Relaxed structures: P63/mmc Mg(10-10) on I4/m Ga2Te5(121)

9 cells of Mg(10-10) on 2 of Ga2Te5(121), with [1-21-6] along [10-1]; the film is strained by −2.1% and −4.2% in the plane and +2.2% along its normal. The learned potential PET-MAD placed the film on the substrate, for up to three pairs of terminations. DFT then relaxed up to 6 Å on each side of the interface, with the rest of the substrate held and the rest of the film rigid, and the same atoms of each slab alone.

The interface (Ga28Mg90Te70), relaxed in r2SCAN+rVV10:
188
Lattice="1.2965 10.4716 0 -13.2511 0 0 0 0 48" pbc="T T F"
Te -9.14 6.015 6.727
Te -2.514 6.015 6.727
Te -10.438 0.033 7.155
Te -3.813 0.033 7.155
Te -11.877 3.421 7.291
Te -5.251 3.421 7.291
Ga -6.758 5.465 7.436
Ga -0.133 5.465 7.436
Te -7.57 1.814 7.479
Te -0.944 1.814 7.479
Te -5.689 7.822 7.816
Te 0.937 7.822 7.816
Ga -8.348 8.168 7.971
Ga -1.722 8.168 7.971
Ga -11.157 0.232 9.626
Ga -4.531 0.232 9.626
Te -7.208 0.561 9.947
Te -0.582 0.561 9.947
Te -7.353 4.985 10.384
Te -0.727 4.985 10.384
Te -11.472 6.803 10.544
Te -4.846 6.803 10.544
Te -8.983 8.408 10.587
Te -2.358 8.408 10.587
Te -10.415 2.398 10.972
Te -3.79 2.398 10.972
Ga -6.386 2.735 11.292
Ga 0.24 2.735 11.292
Ga -8.162 5.203 12.881
Ga -1.536 5.203 12.881
Te -10.773 5.513 13.183
Te -4.148 5.513 13.183
Te -10.9 9.957 13.546
Te -4.274 9.957 13.546
Te -9.698 1.201 13.675
Te -3.073 1.201 13.675
Te -7.2 2.916 13.804
Te -0.575 2.916 13.804
Te -7.327 7.36 14.168
Te -0.702 7.36 14.168
Ga -9.938 7.67 14.47
Ga -3.313 7.67 14.47
Ga -11.715 10.138 16.058
Ga -5.089 10.138 16.058
Te -7.7 10.449 16.36
Te -1.075 10.449 16.36
Te -9.123 4.421 16.724
Te -2.498 4.421 16.724
Te -6.626 6.136 16.853
Te 0 6.136 16.853
Te -10.753 7.851 16.982
Te -4.128 7.851 16.982
Te -12.176 1.824 17.345
Te -5.551 1.824 17.345
Ga -8.162 2.135 17.647
Ga -1.536 2.135 17.647
Ga -9.938 4.602 19.236
Ga -3.313 4.602 19.236
Te -12.55 4.913 19.538
Te -5.924 4.913 19.538
Te -6.051 9.357 19.901
Te 0.575 9.357 19.901
Te -11.475 0.6 20.03
Te -4.849 0.6 20.03
Te -8.977 2.316 20.159
Te -2.351 2.316 20.159
Te -9.103 6.76 20.523
Te -2.478 6.76 20.523
Ga -11.715 7.07 20.824
Ga -5.089 7.07 20.824
Ga -6.848 9.552 22.433
Ga -0.194 9.604 22.44
Te -9.466 9.841 22.753
Te -2.822 9.87 22.758
Te -4.292 3.813 22.988
Te -8.438 5.521 23.007
Te -10.874 3.722 23.053
Te -1.761 5.58 23.081
Te -5.955 7.204 23.299
Te 0.73 7.257 23.335
Te -0.664 1.341 23.52
Te -7.233 1.038 23.837
Ga -3.199 1.593 23.924
Ga -9.762 1.488 23.998
Ga -5.046 4.324 25.443
Ga -11.614 3.944 25.569
Te -0.95 4.3 25.724
Te -7.622 3.896 25.856
Te -1.237 8.804 26.441
Te -8.339 7.793 26.506
Te -10.698 1.631 26.596
Te -3.883 2.031 26.569
Te -4.052 6.368 26.692
Te 1.259 10.274 26.714
Te -11.306 5.77 27.596
Ga -0.804 6.392 27.655
Ga -7.977 5.495 27.927
Mg -6.481 2.345 27.963
Te -5.663 10.066 27.96
Mg -2.617 4.223 28.083
Mg -10.349 8.536 28.307
Mg -2.848 10.349 28.451
Mg -9.786 2.939 29.019
Mg 0.409 3.816 29.066
Mg -7.425 7.91 29.101
Mg -0.01 9.508 29.134
Mg -5.117 5.923 29.193
Mg -2.236 7.272 29.913
Mg -8.87 0.245 30.086
Mg -11.95 0.902 30.087
Mg -1.678 1.953 30.122
Mg -9.802 5.75 30.177
Mg -4.426 3.161 30.306
Mg -7.262 4.17 30.289
Mg 0.668 6.795 30.31
Mg -4.783 8.844 30.38
Mg -1.946 10.243 31.549
Mg -9.4 8.384 31.552
Mg -11.434 3.567 31.817
Mg -1.064 4.617 31.788
Mg -6.634 6.923 31.905
Mg -5.938 1.127 31.951
Mg -3.831 5.775 32.002
Mg 1.034 9.371 31.994
Mg -8.7 2.342 32.12
Mg -0.515 1.748 33.018
Mg -3.311 2.761 33.043
Mg -1.268 7.483 32.972
Mg -6.91 9.829 33
Mg -11.002 0.579 33.068
Mg -6.104 4.014 33.077
Mg -8.921 5.234 33.052
Mg -11.67 6.392 33.098
Mg -4.077 8.679 33.184
Mg -4.42 0.584 34.822
Mg -7.221 1.747 34.822
Mg -10.022 2.911 34.822
Mg 0.429 4.074 34.822
Mg -2.372 5.238 34.822
Mg -5.172 6.401 34.822
Mg -7.973 7.565 34.822
Mg -10.774 8.728 34.822
Mg -0.323 9.892 34.822
Mg -9.646 0.002 35.819
Mg -12.446 1.165 35.819
Mg -1.996 2.329 35.819
Mg -4.797 3.492 35.819
Mg -7.597 4.656 35.819
Mg -10.398 5.819 35.819
Mg 0.053 6.983 35.819
Mg -2.748 8.146 35.819
Mg -5.549 9.31 35.819
Mg -3.021 0.003 37.621
Mg -5.821 1.167 37.621
Mg -8.622 2.33 37.621
Mg -11.422 3.494 37.621
Mg -0.972 4.657 37.621
Mg -3.773 5.821 37.621
Mg -6.573 6.984 37.621
Mg -9.374 8.148 37.621
Mg 1.077 9.312 37.621
Mg -11.047 0.583 38.595
Mg -0.597 1.747 38.595
Mg -3.397 2.91 38.595
Mg -6.198 4.074 38.595
Mg -8.999 5.237 38.595
Mg -11.799 6.401 38.595
Mg -1.349 7.564 38.595
Mg -4.149 8.728 38.595
Mg -6.95 9.891 38.595
Mg -4.421 0.585 40.449
Mg -7.222 1.748 40.449
Mg -10.023 2.912 40.449
Mg 0.428 4.075 40.449
Mg -2.373 5.239 40.449
Mg -5.173 6.402 40.449
Mg -7.974 7.566 40.449
Mg -10.775 8.729 40.449
Mg -0.324 9.893 40.449
Mg -9.647 0.004 41.358
Mg -12.447 1.167 41.358
Mg -1.997 2.331 41.358
Mg -4.797 3.494 41.358
Mg -7.598 4.658 41.358
Mg -10.399 5.821 41.358
Mg 0.052 6.985 41.358
Mg -2.749 8.148 41.358
Mg -5.549 9.312 41.358

The strained slab of P63/mmc Mg(10-10) alone (Mg90), relaxed in r2SCAN+rVV10:
90
Lattice="1.2965 10.4716 0 -13.2511 0 0 0 0 25.6" pbc="T T F"
Mg -4.492 0.577 6.763
Mg -7.292 1.74 6.763
Mg -10.093 2.904 6.763
Mg 0.357 4.067 6.763
Mg -2.443 5.231 6.763
Mg -5.244 6.394 6.763
Mg -8.045 7.558 6.763
Mg -10.845 8.721 6.763
Mg -0.395 9.885 6.763
Mg -12.517 1.157 7.67
Mg -2.067 2.321 7.67
Mg -4.867 3.484 7.67
Mg -7.668 4.647 7.67
Mg -10.469 5.811 7.67
Mg -0.018 6.974 7.67
Mg -2.819 8.138 7.67
Mg -5.62 9.302 7.67
Mg -8.42 10.465 7.67
Mg -5.894 1.156 9.524
Mg -8.695 2.32 9.524
Mg -11.496 3.483 9.524
Mg -1.045 4.647 9.524
Mg -3.846 5.81 9.524
Mg -6.646 6.974 9.524
Mg -9.447 8.137 9.524
Mg 1.003 9.301 9.524
Mg -1.797 10.464 9.524
Mg -11.119 0.575 10.499
Mg -0.668 1.738 10.499
Mg -3.469 2.902 10.499
Mg -6.269 4.066 10.499
Mg -9.07 5.229 10.499
Mg -11.871 6.393 10.499
Mg -1.42 7.556 10.499
Mg -4.221 8.72 10.499
Mg -7.021 9.883 10.499
Mg -4.495 0.575 12.301
Mg -7.296 1.739 12.301
Mg -10.096 2.902 12.301
Mg 0.354 4.066 12.301
Mg -2.446 5.229 12.301
Mg -5.247 6.393 12.301
Mg -8.048 7.556 12.301
Mg -10.848 8.72 12.301
Mg -0.398 9.883 12.301
Mg -12.521 1.156 13.298
Mg -2.071 2.32 13.298
Mg -4.871 3.483 13.298
Mg -7.672 4.647 13.298
Mg -10.473 5.81 13.298
Mg -0.022 6.974 13.298
Mg -2.823 8.137 13.298
Mg -5.623 9.301 13.298
Mg -8.424 10.464 13.298
Mg -5.896 1.158 15.1
Mg -8.697 2.322 15.1
Mg -11.497 3.485 15.1
Mg -1.047 4.649 15.1
Mg -3.847 5.812 15.1
Mg -6.648 6.976 15.1
Mg -9.449 8.139 15.1
Mg 1.002 9.303 15.1
Mg -1.799 10.466 15.1
Mg -11.122 0.574 16.074
Mg -0.672 1.738 16.074
Mg -3.472 2.901 16.074
Mg -6.273 4.065 16.074
Mg -9.073 5.229 16.074
Mg -11.874 6.392 16.074
Mg -1.424 7.556 16.074
Mg -4.224 8.719 16.074
Mg -7.025 9.883 16.074
Mg -4.496 0.576 17.928
Mg -7.297 1.74 17.928
Mg -10.098 2.903 17.928
Mg 0.353 4.067 17.928
Mg -2.448 5.23 17.928
Mg -5.248 6.394 17.928
Mg -8.049 7.557 17.928
Mg -10.85 8.721 17.928
Mg -0.399 9.884 17.928
Mg -12.522 1.159 18.837
Mg -2.071 2.322 18.837
Mg -4.872 3.486 18.837
Mg -7.673 4.649 18.837
Mg -10.473 5.812 18.837
Mg -0.023 6.976 18.837
Mg -2.824 8.14 18.837
Mg -5.624 9.303 18.837
Mg -8.425 10.467 18.837
